Relaxed structures: R-3m PtTe(0001) on R-3m Bi(0001)

4 cells of PtTe(0001) on 3 of Bi(0001), with [11-20] along [10-10]; the film is strained by −1.1% and −1.1% in the plane and +1.6% along its normal. The learned potential PET-MAD placed the film on the substrate, for up to three pairs of terminations. DFT then relaxed up to 6 Å on each side of the interface, with the rest of the substrate held and the rest of the film rigid, and the same atoms of each slab alone.

The interface (18 Bi, 16 Pt and 16 Te atoms), relaxed in r2SCAN+rVV10:
50
Lattice="0 7.8353 0 -6.7855 -3.9176 0 0 0 38.4" pbc="T T F"
Bi -2.268 -1.302 7.35
Bi -4.53 2.616 7.35
Bi -0.006 2.616 7.35
Bi -4.531 0.007 8.951
Bi -0.007 0.007 8.951
Bi -2.269 3.925 8.951
Bi -4.527 -2.613 11.497
Bi -2.265 1.305 11.497
Bi -0.003 5.223 11.497
Bi -2.27 -1.303 13.098
Bi -4.53 2.611 13.092
Bi -0.004 2.613 13.095
Bi -4.529 -0.056 15.429
Bi -6.784 3.917 15.588
Bi -2.269 3.922 15.572
Bi -6.73 1.257 17.129
Bi -2.342 1.275 17.12
Bi -4.518 -2.576 17.176
Te -4.573 -0.517 20.215
Te -4.571 3.362 20.212
Te -1.143 1.43 20.267
Te -1.207 5.354 20.262
Pt -5.664 -2.493 21.506
Pt -2.319 -0.513 21.509
Pt -5.714 1.427 21.507
Pt -2.315 3.377 21.5
Pt -3.455 1.428 23.006
Pt -0.047 3.371 22.998
Pt -3.421 5.345 23.006
Pt -0.05 7.309 23
Te -4.573 -0.54 24.277
Te -1.188 1.422 24.28
Te -4.575 3.391 24.276
Te -1.163 5.339 24.277
Te -5.7 -2.49 27.046
Te -2.308 -0.531 27.046
Te -5.7 1.428 27.046
Te -2.308 3.386 27.046
Pt -3.439 1.427 28.328
Pt -0.046 3.386 28.328
Pt -3.439 5.345 28.328
Pt -0.046 7.304 28.328
Pt -4.57 -0.53 29.83
Pt -1.177 1.429 29.83
Pt -4.57 3.387 29.83
Pt -1.177 5.346 29.83
Te -5.701 -2.49 31.099
Te -2.308 -0.531 31.099
Te -5.701 1.428 31.099
Te -2.308 3.387 31.099

The strained slab of R-3m PtTe(0001) alone (16 Pt and 16 Te atoms), relaxed in r2SCAN+rVV10:
32
Lattice="0 7.8353 0 -6.7855 -3.9176 0 0 0 24" pbc="T T F"
Te -4.57 -0.542 6.575
Te -1.177 1.416 6.575
Te -4.57 3.375 6.575
Te -1.177 5.334 6.575
Pt -5.7 -2.501 7.846
Pt -2.308 -0.542 7.846
Pt -5.7 1.417 7.846
Pt -2.308 3.376 7.846
Pt -3.44 1.417 9.349
Pt -0.047 3.376 9.349
Pt -3.44 5.335 9.349
Pt -0.047 7.293 9.349
Te -4.572 -0.54 10.631
Te -1.179 1.419 10.631
Te -4.572 3.378 10.631
Te -1.179 5.337 10.631
Te -5.699 -2.494 13.372
Te -2.306 -0.535 13.372
Te -5.699 1.424 13.372
Te -2.306 3.383 13.372
Pt -3.437 1.424 14.654
Pt -0.044 3.382 14.654
Pt -3.437 5.341 14.654
Pt -0.044 7.3 14.654
Pt -4.568 -0.534 16.156
Pt -1.176 1.425 16.156
Pt -4.568 3.384 16.156
Pt -1.176 5.342 16.156
Te -5.699 -2.493 17.425
Te -2.307 -0.535 17.425
Te -5.699 1.424 17.425
Te -2.307 3.383 17.425
